Relaxed point defects in Ca2Bi10O17 (P1)

Each is one defect in a periodic cell, named by the atoms that it adds and removes. Nearby atoms may have rearranged, and its site needn't be the most stable one. Unless it was free, the lattice is the bulk crystal's, which may come from another functional.

Ru in place of one Bi atom (Bi29Ca6O51Ru, charge -3), loosely relaxed in r2SCAN+rVV10:
87
Lattice="9.9387 -5.7323 0.0359 2.6746 6.1172 9.3609 0.6345 -8.1273 9.5864" pbc="T T T"
O 7.273 -4.339 0.812
O 1.648 -1.251 0.922
O 9.756 -5.013 2.454
Bi 7.547 -4.356 2.904
Bi 3.553 -4.171 3.043
O 5.785 -3.059 3.105
Bi 1.598 -0.99 3.054
O 8.647 -2.506 3.158
Bi 5.395 -1.027 3.288
O 3.489 -1.75 3.815
Bi 5.53 -6.144 6.106
Bi 0.911 -3.385 6.11
O 6.527 -1.351 6.137
Bi 2.843 0.757 6.146
O 8.952 -8.132 6.15
Bi 8.353 -2.438 6.184
O 1.323 -1.185 6.175
O 8.904 -0.271 6.385
O 6.679 -4.037 6.49
Bi 9.402 -5.867 6.627
Bi 7.077 0.878 6.648
O 3.861 2.71 6.631
Bi 7.303 -9.487 6.685
Bi 4.854 -2.801 6.67
O 4.047 -5.042 7.139
O 11.016 -4.427 7.229
O 6.532 -7.324 7.474
O 4.015 -0.301 7.451
O 1.267 -3.501 8.206
O 8.637 -2.583 8.288
O 9.013 -6.033 8.628
O 2.377 3.875 8.591
O 7.687 -9.544 8.709
O 5.164 -2.84 8.703
O 6.826 0.63 8.676
O 2.253 -6.704 9.048
Bi 4.471 3.001 9.076
Ca 10.773 -3.29 9.267
Bi 9.763 -10.418 9.359
Ca 3.385 -4.364 9.483
Bi 7.23 -3.815 9.475
Ca 4.898 -0.685 9.5
Ca 6.097 -11.048 9.594
Ca 7.422 -7.418 9.623
Bi 11.194 -6.799 9.716
Bi 8.661 -0.32 9.737
Ca 12.238 0.224 9.671
Bi 3.993 -7.879 9.838
O 5.241 -5.972 10.179
O 2.467 0.922 10.162
O 3.026 -2.08 10.321
O 9.493 -8.496 10.41
O 7.034 -1.794 10.352
O 6.268 2.737 10.548
O 9.113 -3.961 10.645
O 1.479 -4.739 10.745
O 10.559 -1.281 10.722
O 5.926 -8.947 10.808
O 5.064 0.137 11.676
O 7.67 -6.526 11.802
O 10.577 -6.42 11.84
O 8.001 0.226 11.774
O 3.502 -7.419 11.922
O 3.78 -4.415 12.042
O 6.692 -3.913 12.029
Bi 2.907 0.874 12.221
Bi 5.519 -5.74 12.264
O 3.982 2.726 12.446
Bi 9.439 -8.214 12.505
Bi 8.895 -4.748 12.506
Bi 6.803 -1.554 12.463
Bi 3.34 -2.427 12.569
Bi 11.49 -11.26 12.65
O 11.057 -3.644 12.761
Bi 10.694 -1.607 12.793
O 11.377 -8.905 13.195
O 8.736 -2.254 13.243
O 3.871 -2.443 14.682
Bi 11.106 -6.748 15.536
Bi 6.12 -3.816 15.621
O 6.63 -1.622 15.584
O 11.896 -4.637 15.93
Bi 4.684 -0.816 16.262
Ru 3.712 -3.424 16.531
O 9.46 -5.85 16.636
O 12.434 -7.472 17.034
O 6.946 -4.325 17.532

Ru in place of one Bi atom (Bi29Ca6O51Ru, charge -2, atomic moments summing to 1 μB), loosely relaxed in r2SCAN+rVV10:
87
Lattice="9.9387 -5.7323 0.0359 2.6746 6.1172 9.3609 0.6345 -8.1273 9.5864" pbc="T T T"
O 6.975 -4.32 0.691
O 1.701 -1.278 0.923
O 9.676 -5.097 2.18
Bi 7.498 -4.307 2.734
Bi 1.533 -0.998 3.041
Bi 3.568 -4.161 3.055
O 5.801 -3.041 3.336
Bi 5.363 -1.01 3.272
O 3.443 -1.764 3.625
O 6.622 -1.43 5.965
O 9.148 -7.881 6.119
Bi 5.553 -6.09 6.148
Bi 1.004 -3.264 6.177
Bi 8.56 -2.203 6.222
Bi 4.901 -2.77 6.397
Bi 2.258 3.342 6.407
Bi 6.31 0.731 6.523
Bi 7.467 -9.331 6.637
O 6.653 -4.092 6.595
O 1.523 -0.912 6.611
O 4.434 -0.377 6.644
O 8.905 -0.164 6.727
Ru 2.838 0.733 6.69
Bi 9.51 -5.74 6.755
O 4.487 2.29 6.816
O 3.875 -5.138 7.059
O 10.985 -4.147 7.302
O 6.608 -7.1 7.592
O 1.274 -3.604 8.251
O 8.593 -2.564 8.278
O 4.962 -2.695 8.467
O 2.516 3.72 8.477
O 6.394 0.651 8.583
O 7.866 -9.432 8.661
O 2.121 -7.045 8.791
O 9.31 -6.075 8.797
Bi 7.03 -3.743 9.248
Bi 4.604 2.828 9.215
Ca 3.444 -4.323 9.272
Ca 6.11 -10.86 9.417
Ca 12.235 0.112 9.395
Ca 10.722 -3.364 9.528
Bi 9.792 -10.489 9.58
Ca 4.742 -0.72 9.602
Bi 8.45 -0.176 9.635
Ca 7.524 -7.361 9.66
Bi 11.229 -6.983 9.749
Bi 3.931 -7.904 9.824
O 2.624 0.69 10.112
O 5.183 -5.669 10.273
O 9.6 -8.49 10.449
O 6.766 -1.859 10.357
O 10.379 -1.142 10.457
O 6.468 2.653 10.525
O 8.772 -3.948 10.602
O 1.769 -4.89 10.657
O 3.218 -2.315 10.691
O 5.93 -8.882 10.777
O 10.636 -6.481 11.837
O 5.022 0.106 11.77
O 7.961 0.194 11.773
O 3.298 -7.327 11.904
O 7.721 -6.541 11.868
O 11.094 -3.48 11.992
O 9.249 -10.617 12.086
Bi 2.887 0.881 12.22
Bi 5.491 -5.796 12.342
O 4.021 2.721 12.301
Bi 9.432 -8.202 12.534
Bi 1.592 -5.731 12.504
Bi 8.835 -4.703 12.488
Bi 6.792 -1.548 12.464
Bi 10.663 -1.522 12.52
O 6.643 -3.984 12.635
O 3.736 -4.571 12.821
Bi 3.303 -2.543 12.772
O 8.786 -2.254 13.121
O 11.322 -8.982 13.294
O 11.965 -4.398 15.525
Bi 10.815 -6.621 15.6
O 4.442 -3.056 15.646
Bi 6.406 -3.847 15.651
O 6.672 -1.69 15.692
Bi 4.649 -0.824 16.102
O 9.346 -5.413 16.531
O 12.309 -6.999 16.989
O 6.691 -3.939 17.782

Ru in place of one Bi atom (Bi29Ca6O51Ru, atomic moments summing to 2.9 μB), loosely relaxed in r2SCAN+rVV10:
87
Lattice="9.9387 -5.7323 0.0359 2.6746 6.1172 9.3609 0.6345 -8.1273 9.5864" pbc="T T T"
O 7.141 -4.35 0.688
O 1.675 -1.235 0.947
O 9.744 -5.063 2.303
Bi 7.552 -4.287 2.753
Bi 3.651 -4.172 3.019
O 5.799 -3.005 3.099
Bi 1.534 -0.977 3.064
Bi 5.328 -0.987 3.191
O 3.449 -1.783 3.668
O 6.416 -1.44 5.872
Bi 5.62 -6.102 6.083
Bi 8.278 -2.443 6.102
O 9.239 -7.96 6.173
Bi 1.06 -3.361 6.251
O 8.576 -0.194 6.29
O 6.582 -4.022 6.39
O 9.419 -10.642 6.482
Bi 4.763 -2.716 6.503
O 3.773 2.361 6.47
Bi 2.072 3.935 6.539
Bi 7.551 -9.43 6.646
Bi 6.51 0.671 6.563
Bi 9.519 -5.806 6.75
O 1.594 -0.946 6.732
Ru 2.801 0.681 6.705
O 11.06 -4.071 7.005
O 4.408 -0.349 7.02
O 3.912 -5.259 7.134
O 6.86 -7.02 7.426
O 8.586 -2.621 8.178
O 1.395 -3.57 8.308
O 5.075 -2.778 8.54
O 6.617 0.595 8.608
O 2.476 3.818 8.565
O 7.828 -9.46 8.688
O 1.98 -6.94 8.771
O 9.341 -5.931 8.802
Ca 6.12 -10.926 9.408
Ca 3.49 -4.279 9.382
Ca 10.751 -3.369 9.352
Bi 4.532 2.888 9.444
Bi 7.175 -3.759 9.463
Ca 4.859 -0.712 9.524
Ca 12.192 0.198 9.499
Bi 9.863 -10.455 9.588
Ca 7.54 -7.364 9.611
Bi 8.599 -0.217 9.643
Bi 11.243 -6.91 9.8
Bi 3.934 -7.817 9.856
O 2.504 0.825 10.135
O 5.126 -5.809 10.244
O 6.93 -1.783 10.318
O 9.613 -8.463 10.438
O 6.451 2.708 10.504
O 10.466 -1.243 10.577
O 5.829 -8.84 10.684
O 1.786 -4.849 10.715
O 9 -3.846 10.65
O 3.222 -2.196 10.673
O 5.081 0.139 11.677
O 7.992 0.245 11.731
O 7.732 -6.513 11.784
O 3.351 -7.344 11.944
O 10.607 -6.41 11.884
O 4.036 2.748 12
O 6.655 -3.903 12.131
O 9.32 -10.589 12.17
Bi 2.931 0.913 12.205
Bi 5.546 -5.746 12.31
Bi 6.806 -1.537 12.427
Bi 9.429 -8.206 12.534
Bi 8.913 -4.714 12.491
O 11.074 -3.558 12.546
Bi 1.63 -5.654 12.58
O 3.782 -4.487 12.706
Bi 10.648 -1.535 12.65
Bi 3.344 -2.465 12.753
O 8.734 -2.205 13.222
O 11.359 -8.886 13.326
Bi 10.751 -6.74 15.585
O 4.427 -2.933 15.644
Bi 6.297 -3.898 15.659
O 6.766 -1.773 15.798
Bi 4.912 -0.655 16.106
O 9.298 -5.524 16.531
O 11.9 -7.753 16.972
O 6.602 -4.114 17.709

Ru in place of one Bi atom (Bi29Ca6O51Ru, charge +2, atomic moments summing to 2.8 μB), loosely relaxed in r2SCAN+rVV10:
87
Lattice="9.9387 -5.7323 0.0359 2.6746 6.1172 9.3609 0.6345 -8.1273 9.5864" pbc="T T T"
O 7.525 -4.137 0.558
O 1.715 -1.311 0.85
O 9.81 -4.988 2.249
O 5.881 -2.881 2.643
Bi 7.553 -4.285 2.662
Bi 3.736 -4.331 2.936
Bi 1.542 -1.201 2.962
Bi 5.181 -0.952 3.044
O 8.778 -2.587 3.361
O 3.416 -1.908 3.733
O 8.477 -0.134 5.873
Bi 5.43 -6.169 6
O 6.347 -1.415 5.982
Bi 2.685 0.706 6.006
O 9.101 -8.028 6.148
O 6.475 -4.138 6.142
Bi 8.332 -2.33 6.051
Bi 1.138 -3.035 6.307
Bi 4.786 -2.871 6.511
Bi 6.4 0.693 6.563
Ru 2.177 3.949 6.615
Bi 8.909 -5.961 6.738
O 9.654 -10.601 6.842
Bi 2.102 -6.554 6.791
O 1.271 -0.821 6.793
O 11.186 -3.556 6.877
O 3.862 -5.114 7.101
O 6.881 -6.865 7.313
O 4.257 0.105 7.271
O 10.888 -0.378 7.528
O 8.607 -2.459 8.243
O 1.441 -3.321 8.361
O 2.702 3.786 8.431
O 5.107 -2.851 8.535
O 6.738 0.417 8.547
O 7.797 -9.518 8.612
O 1.695 -6.555 8.818
O 9.03 -5.916 8.777
Ca 10.841 -3.222 9.216
Bi 9.735 -10.427 9.291
Bi 4.589 2.787 9.331
Ca 6.167 -11.031 9.435
Ca 3.415 -4.173 9.437
Bi 7.347 -3.852 9.462
Ca 4.86 -0.776 9.476
Ca 12.189 0.185 9.478
Ca 7.412 -7.455 9.58
Bi 8.569 -0.426 9.584
Bi 11.153 -6.834 9.696
Bi 3.868 -7.721 9.92
O 2.46 0.878 10.054
O 5.019 -5.73 10.322
O 6.979 -1.845 10.297
O 9.464 -8.486 10.41
O 6.465 2.552 10.413
O 5.656 -8.846 10.498
O 3.091 -2.044 10.505
O 9.247 -3.91 10.59
O 10.618 -1.278 10.599
O 2.129 -4.433 11.529
O 5.118 0.021 11.685
O 8.009 0.156 11.726
O 6.993 -4.069 11.825
O 7.557 -6.878 11.929
O 10.578 -6.437 11.881
O 4.113 2.632 11.929
O 3.507 -7.551 12.049
Bi 2.96 0.844 12.106
Bi 9.25 -8.061 12.446
Bi 5.508 -5.489 12.35
Bi 6.696 -1.693 12.391
Bi 9.097 -4.58 12.518
Bi 2.83 -2.672 12.581
O 4.725 -3.441 12.746
Bi 10.623 -1.518 12.683
O 11.165 -3.549 12.766
Bi 11.416 -11.575 12.995
O 8.745 -2.36 13.156
O 11.773 -9.592 14.585
O 4.271 -5.268 15.525
Bi 10.896 -7.168 15.621
Bi 6.016 -3.723 15.572
Bi 10.333 -3.7 15.913
O 4.135 -2.699 15.915
O 6.582 -1.649 16.095
O 9.642 -5.759 16.596
O 6.617 -4.422 17.464

Ru in place of one Bi atom (Bi29Ca6O51Ru, charge +3, atomic moments summing to 1.8 μB), loosely relaxed in HSE06:
87
Lattice="9.9387 -5.7323 0.0359 2.6746 6.1172 9.3609 0.6345 -8.1273 9.5864" pbc="T T T"
O 7.097 -4.34 0.733
O 1.718 -1.281 0.901
O 9.747 -5.002 2.243
Bi 7.596 -4.222 2.765
Bi 1.525 -1.063 3.033
Bi 3.658 -4.191 3.058
O 5.822 -2.997 3.243
Bi 5.33 -0.997 3.267
O 3.433 -1.735 3.706
O 3.259 1.811 5.568
O 1.399 -0.588 5.738
Bi 5.534 -6.054 5.986
Bi 0.977 -3.546 6.244
Bi 8.18 -2.377 6.156
O 6.354 -1.314 6.223
O 9.24 -8.013 6.317
O 8.73 -0.191 6.316
O 6.509 -4.055 6.36
Ru 2.51 0.565 6.53
Bi 4.776 -2.79 6.576
Bi 6.912 0.907 6.647
Bi 7.534 -9.419 6.672
Bi 8.99 -5.909 6.807
O 3.882 -5.201 7.053
O 6.989 -6.858 7.254
O 11.108 -4.287 7.35
O 3.631 -0.278 7.565
O 1.386 -3.597 8.247
O 8.605 -2.673 8.163
O 2.547 3.796 8.442
O 5.059 -2.79 8.586
O 6.663 0.635 8.638
O 7.726 -9.432 8.68
O 2.034 -6.945 8.818
O 9.213 -6.047 8.797
Ca 3.498 -4.278 9.424
Ca 6.144 -10.92 9.469
Bi 7.225 -3.739 9.53
Ca 10.83 -3.271 9.474
Ca 12.276 0.173 9.505
Bi 4.633 2.858 9.496
Ca 4.906 -0.727 9.595
Bi 9.866 -10.415 9.7
Ca 7.498 -7.379 9.695
Bi 11.24 -6.83 9.832
Bi 8.614 -0.183 9.755
Bi 3.977 -7.824 9.919
O 5.174 -5.884 10.237
O 2.521 0.863 10.182
O 9.657 -8.417 10.445
O 6.969 -1.778 10.363
O 9.051 -3.885 10.644
O 10.513 -1.201 10.613
O 6.491 2.701 10.553
O 1.774 -4.829 10.707
O 3.132 -2.124 10.661
O 5.826 -8.853 10.781
O 5.126 0.123 11.732
O 7.768 -6.528 11.846
O 8.001 0.233 11.802
O 3.293 -7.35 11.94
O 10.608 -6.375 11.868
O 4.117 2.703 11.965
O 9.304 -10.532 12.063
O 6.706 -3.921 12.092
Bi 2.952 0.929 12.211
Bi 5.576 -5.721 12.302
Bi 6.825 -1.541 12.447
Bi 9.481 -8.201 12.534
Bi 1.715 -5.741 12.525
Bi 8.943 -4.739 12.481
O 3.796 -4.47 12.483
O 11.139 -3.498 12.55
Bi 3.391 -2.47 12.701
Bi 10.642 -1.509 12.677
O 8.748 -2.197 13.241
O 11.426 -8.733 13.433
Bi 10.862 -6.7 15.46
Bi 6.54 -3.767 15.636
O 4.566 -3.064 15.608
O 11.998 -4.58 15.822
O 6.851 -1.726 16.024
Bi 2.702 -3.998 16.083
Bi 4.922 -0.706 16.183
O 9.295 -5.678 16.517
O 12.165 -7.682 16.769
O 6.695 -4.321 17.606

Ru in place of one Bi atom (Bi29Ca6O51Ru, charge +2, atomic moments summing to 0.9 μB), loosely relaxed in HSE06:
87
Lattice="9.9387 -5.7323 0.0359 2.6746 6.1172 9.3609 0.6345 -8.1273 9.5864" pbc="T T T"
O 7.094 -4.331 0.735
O 1.726 -1.284 0.937
O 9.749 -5.013 2.26
Bi 7.609 -4.221 2.763
Bi 3.672 -4.203 3.051
Bi 1.564 -1.054 3.078
O 5.845 -2.983 3.237
Bi 5.359 -0.986 3.268
O 3.467 -1.718 3.739
O 3.264 1.994 5.64
O 1.396 -0.596 5.882
Bi 5.593 -6.091 6.043
Bi 8.121 -2.389 6.123
Bi 0.911 -3.552 6.222
O 6.29 -1.342 6.201
O 8.654 -0.207 6.223
O 9.227 -7.959 6.301
O 6.465 -4.058 6.397
Ru 2.649 0.627 6.546
Bi 1.962 4.098 6.527
Bi 4.731 -2.799 6.588
Bi 7.471 -9.21 6.703
Bi 9.345 -5.75 6.743
Bi 6.864 0.9 6.65
Bi 2.264 -6.786 6.803
O 3.905 -5.28 7.109
O 11.046 -4.296 7.296
O 6.84 -7.043 7.372
O 3.749 -0.257 7.564
O 8.588 -2.67 8.132
O 1.395 -3.628 8.221
O 2.557 3.776 8.45
O 5.06 -2.799 8.596
O 6.663 0.603 8.648
O 7.738 -9.431 8.7
O 2.037 -7.002 8.788
O 9.303 -6.044 8.753
Ca 10.836 -3.305 9.436
Ca 6.142 -10.91 9.457
Ca 3.515 -4.278 9.458
Bi 7.234 -3.737 9.506
Ca 12.293 0.159 9.508
Bi 4.619 2.865 9.506
Ca 4.92 -0.734 9.603
Bi 9.86 -10.416 9.653
Ca 7.543 -7.345 9.653
Bi 8.633 -0.175 9.733
Bi 11.261 -6.835 9.811
Bi 3.992 -7.825 9.915
O 5.184 -5.882 10.238
O 2.523 0.869 10.184
O 9.689 -8.422 10.43
O 6.988 -1.789 10.361
O 9.059 -3.886 10.634
O 10.522 -1.212 10.592
O 6.494 2.713 10.554
O 1.771 -4.882 10.667
O 3.171 -2.125 10.671
O 5.831 -8.84 10.783
O 5.139 0.136 11.736
O 7.772 -6.497 11.813
O 10.627 -6.378 11.849
O 8.013 0.239 11.78
O 3.313 -7.344 11.937
O 4.129 2.708 12.019
O 9.32 -10.533 12.062
O 6.725 -3.916 12.139
Bi 2.955 0.925 12.217
Bi 5.598 -5.729 12.298
O 3.816 -4.465 12.422
Bi 6.862 -1.546 12.45
Bi 9.513 -8.215 12.525
Bi 1.726 -5.728 12.512
Bi 8.957 -4.738 12.474
O 11.161 -3.497 12.555
Bi 3.405 -2.474 12.708
Bi 10.68 -1.501 12.654
O 8.788 -2.184 13.222
O 11.436 -8.807 13.358
Bi 10.822 -6.644 15.546
Bi 6.364 -3.833 15.61
O 4.422 -3.054 15.591
O 11.933 -4.549 15.856
O 6.765 -1.791 15.858
O 9.212 -5.751 16.594
O 11.997 -7.725 16.887
O 6.627 -4.306 17.599

Ru in place of one Bi atom (Bi29Ca6O51Ru, charge +1), loosely relaxed in HSE06:
87
Lattice="9.9387 -5.7323 0.0359 2.6746 6.1172 9.3609 0.6345 -8.1273 9.5864" pbc="T T T"
O 7.089 -4.36 0.723
O 1.681 -1.282 0.913
O 9.728 -5.033 2.237
Bi 7.583 -4.242 2.756
Bi 3.636 -4.175 3.045
Bi 1.534 -1.011 3.031
O 5.821 -2.987 3.18
Bi 5.322 -0.989 3.251
O 3.43 -1.758 3.651
O 3.406 2.137 5.911
Bi 5.5 -6.123 6.113
Bi 8.204 -2.385 6.142
O 1.397 -0.783 6.099
Bi 0.936 -3.423 6.203
O 6.408 -1.32 6.167
O 9.161 -7.94 6.282
O 6.581 -4.046 6.349
O 8.795 -0.194 6.394
Bi 2.051 3.722 6.441
Bi 4.806 -2.867 6.57
Ru 2.718 0.506 6.592
Bi 6.942 0.862 6.648
Bi 7.467 -9.243 6.705
Bi 9.381 -5.738 6.727
O 3.987 -5.047 7.098
O 11.081 -4.179 7.081
O 6.769 -7.065 7.436
O 3.906 -0.261 7.566
O 1.343 -3.544 8.225
O 8.603 -2.694 8.168
O 2.477 3.76 8.443
O 5.125 -2.792 8.591
O 7.766 -9.446 8.706
O 6.692 0.606 8.651
O 2.023 -7.002 8.828
O 9.338 -5.968 8.752
Ca 3.501 -4.287 9.355
Ca 10.766 -3.363 9.361
Ca 6.134 -10.915 9.468
Bi 7.215 -3.751 9.493
Ca 12.229 0.132 9.48
Bi 4.588 2.87 9.472
Bi 9.854 -10.408 9.608
Ca 7.541 -7.347 9.641
Ca 4.947 -0.747 9.613
Bi 8.613 -0.212 9.739
Bi 11.257 -6.859 9.811
Bi 3.969 -7.809 9.873
O 5.127 -5.856 10.24
O 2.484 0.857 10.173
O 9.645 -8.426 10.425
O 6.978 -1.809 10.38
O 6.459 2.69 10.529
O 1.776 -4.846 10.644
O 10.511 -1.263 10.592
O 9.032 -3.879 10.659
O 3.191 -2.152 10.654
O 5.836 -8.837 10.767
O 5.113 0.128 11.743
O 7.746 -6.503 11.8
O 8 0.223 11.786
O 3.296 -7.35 11.909
O 10.611 -6.409 11.856
O 4.082 2.711 11.983
O 9.319 -10.563 12.06
O 6.686 -3.933 12.179
Bi 2.929 0.925 12.207
Bi 5.549 -5.742 12.305
Bi 9.469 -8.206 12.514
Bi 1.659 -5.694 12.484
Bi 8.906 -4.734 12.488
O 3.789 -4.48 12.532
Bi 6.832 -1.54 12.467
O 11.124 -3.527 12.603
Bi 3.354 -2.485 12.698
Bi 10.646 -1.531 12.656
O 8.751 -2.221 13.223
O 11.385 -8.869 13.259
Bi 10.882 -6.586 15.539
Bi 6.431 -3.776 15.642
O 4.448 -3.097 15.647
O 11.952 -4.488 15.793
O 6.662 -1.715 15.922
Bi 4.535 -0.9 16.176
O 9.27 -5.683 16.583
O 12.317 -7.34 16.821
O 6.644 -4.259 17.636

Ru in place of one Bi atom (Bi29Ca6O51Ru, atomic moments summing to 2.9 μB), loosely relaxed in HSE06:
87
Lattice="9.9387 -5.7323 0.0359 2.6746 6.1172 9.3609 0.6345 -8.1273 9.5864" pbc="T T T"
O 7.109 -4.345 0.715
O 1.686 -1.241 0.945
O 9.732 -5.052 2.289
Bi 7.556 -4.262 2.754
Bi 3.636 -4.187 2.997
Bi 1.545 -0.983 3.046
O 5.814 -2.983 3.091
Bi 5.322 -0.987 3.179
O 3.449 -1.75 3.654
O 6.412 -1.44 5.914
Bi 5.627 -6.08 6.125
Bi 8.257 -2.448 6.122
O 9.235 -7.968 6.223
Bi 1.028 -3.385 6.25
O 8.558 -0.2 6.272
O 6.561 -4.009 6.401
O 9.402 -10.635 6.468
Bi 4.762 -2.689 6.515
O 3.761 2.362 6.48
Bi 6.499 0.659 6.576
Bi 2.099 3.908 6.551
Bi 7.569 -9.446 6.668
O 1.608 -0.933 6.666
Ru 2.799 0.68 6.716
Bi 9.551 -5.816 6.75
O 11.061 -4.07 7.013
O 4.402 -0.346 7.029
O 3.911 -5.28 7.148
O 6.835 -6.981 7.469
O 8.56 -2.618 8.179
O 1.382 -3.591 8.287
O 5.057 -2.767 8.539
O 6.617 0.564 8.602
O 2.474 3.809 8.57
O 7.829 -9.458 8.696
O 1.994 -6.981 8.754
O 9.384 -5.967 8.784
Ca 6.127 -10.909 9.418
Ca 3.491 -4.264 9.382
Ca 10.754 -3.36 9.365
Bi 4.556 2.913 9.436
Bi 7.174 -3.73 9.462
Ca 4.872 -0.712 9.531
Ca 12.202 0.191 9.485
Bi 9.878 -10.437 9.585
Ca 7.562 -7.361 9.607
Bi 8.595 -0.192 9.679
Bi 11.25 -6.903 9.818
Bi 3.94 -7.789 9.876
O 2.498 0.811 10.132
O 5.096 -5.799 10.266
O 6.936 -1.789 10.341
O 9.634 -8.473 10.444
O 6.454 2.697 10.494
O 8.99 -3.881 10.619
O 10.443 -1.229 10.582
O 5.818 -8.825 10.695
O 1.787 -4.877 10.69
O 3.227 -2.193 10.693
O 5.083 0.16 11.677
O 7.965 0.245 11.739
O 7.725 -6.496 11.776
O 3.325 -7.35 11.938
O 10.587 -6.418 11.858
O 4.056 2.739 11.995
O 9.338 -10.596 12.172
O 6.669 -3.91 12.153
Bi 2.938 0.929 12.183
Bi 5.547 -5.723 12.309
Bi 6.825 -1.538 12.436
Bi 9.449 -8.205 12.526
Bi 1.616 -5.671 12.549
Bi 8.899 -4.728 12.457
O 11.092 -3.536 12.483
Bi 10.643 -1.54 12.633
O 3.794 -4.474 12.699
Bi 3.342 -2.472 12.751
O 8.741 -2.206 13.167
O 11.362 -8.882 13.271
Bi 10.733 -6.769 15.616
Bi 6.292 -3.893 15.672
O 4.434 -2.946 15.668
O 6.768 -1.788 15.783
Bi 4.941 -0.678 16.111
O 9.325 -5.524 16.556
O 11.874 -7.754 16.992
O 6.599 -4.117 17.705

Ru in place of one Bi atom (Bi29Ca6O51Ru, charge -1, atomic moments summing to 1.9 μB), loosely relaxed in HSE06:
87
Lattice="9.9387 -5.7323 0.0359 2.6746 6.1172 9.3609 0.6345 -8.1273 9.5864" pbc="T T T"
O 7.107 -4.344 0.717
O 1.692 -1.247 0.948
O 9.733 -5.052 2.293
Bi 7.553 -4.266 2.756
Bi 3.624 -4.185 2.989
Bi 1.559 -0.969 3.047
O 5.813 -2.986 3.07
Bi 5.332 -0.989 3.17
O 3.458 -1.753 3.644
O 6.45 -1.459 5.82
Bi 8.281 -2.47 6.122
O 9.21 -7.949 6.213
Bi 5.581 -6.107 6.158
Bi 1.039 -3.318 6.242
O 8.574 -0.222 6.304
O 6.585 -4.003 6.442
O 9.413 -10.615 6.49
Bi 4.779 -2.652 6.518
O 3.857 2.469 6.477
Bi 2.128 3.82 6.545
Bi 6.487 0.636 6.566
Bi 7.569 -9.45 6.671
Bi 9.59 -5.766 6.735
O 1.588 -0.965 6.664
Ru 2.844 0.649 6.706
O 11.059 -4.079 7.058
O 4.517 -0.402 7.054
O 3.878 -5.292 7.171
O 6.702 -7.065 7.531
O 8.565 -2.61 8.188
O 1.376 -3.558 8.288
O 5.082 -2.78 8.553
O 6.661 0.576 8.605
O 2.477 3.808 8.578
O 7.838 -9.462 8.702
O 1.996 -7.015 8.749
O 9.351 -5.96 8.772
Ca 6.121 -10.914 9.414
Ca 3.489 -4.259 9.372
Bi 7.18 -3.737 9.437
Ca 10.75 -3.352 9.365
Bi 4.547 2.919 9.406
Bi 9.873 -10.423 9.544
Ca 4.894 -0.711 9.522
Ca 12.204 0.187 9.487
Ca 7.556 -7.364 9.604
Bi 8.601 -0.199 9.673
Bi 11.238 -6.876 9.807
Bi 3.941 -7.797 9.852
O 2.469 0.837 10.16
O 5.098 -5.794 10.258
O 6.945 -1.801 10.341
O 9.634 -8.473 10.446
O 6.442 2.701 10.488
O 8.992 -3.882 10.633
O 10.464 -1.237 10.603
O 5.823 -8.831 10.687
O 1.781 -4.887 10.669
O 3.213 -2.177 10.675
O 5.071 0.164 11.669
O 7.964 0.244 11.731
O 7.717 -6.496 11.777
O 3.332 -7.346 11.92
O 10.58 -6.415 11.861
O 4.049 2.742 12.034
O 9.336 -10.599 12.196
O 6.67 -3.912 12.184
Bi 2.933 0.935 12.205
Bi 5.54 -5.726 12.301
Bi 6.831 -1.54 12.435
Bi 9.448 -8.202 12.528
Bi 1.609 -5.662 12.532
Bi 8.887 -4.725 12.473
O 11.089 -3.537 12.547
O 3.796 -4.462 12.667
Bi 3.342 -2.464 12.735
Bi 10.652 -1.532 12.655
O 11.366 -8.885 13.249
O 8.743 -2.197 13.172
Bi 10.739 -6.776 15.636
O 4.399 -2.927 15.636
Bi 6.218 -3.957 15.661
O 6.717 -1.779 15.713
Bi 4.899 -0.692 16.096
O 9.342 -5.515 16.569
O 11.869 -7.711 17.032
O 6.583 -4.097 17.702
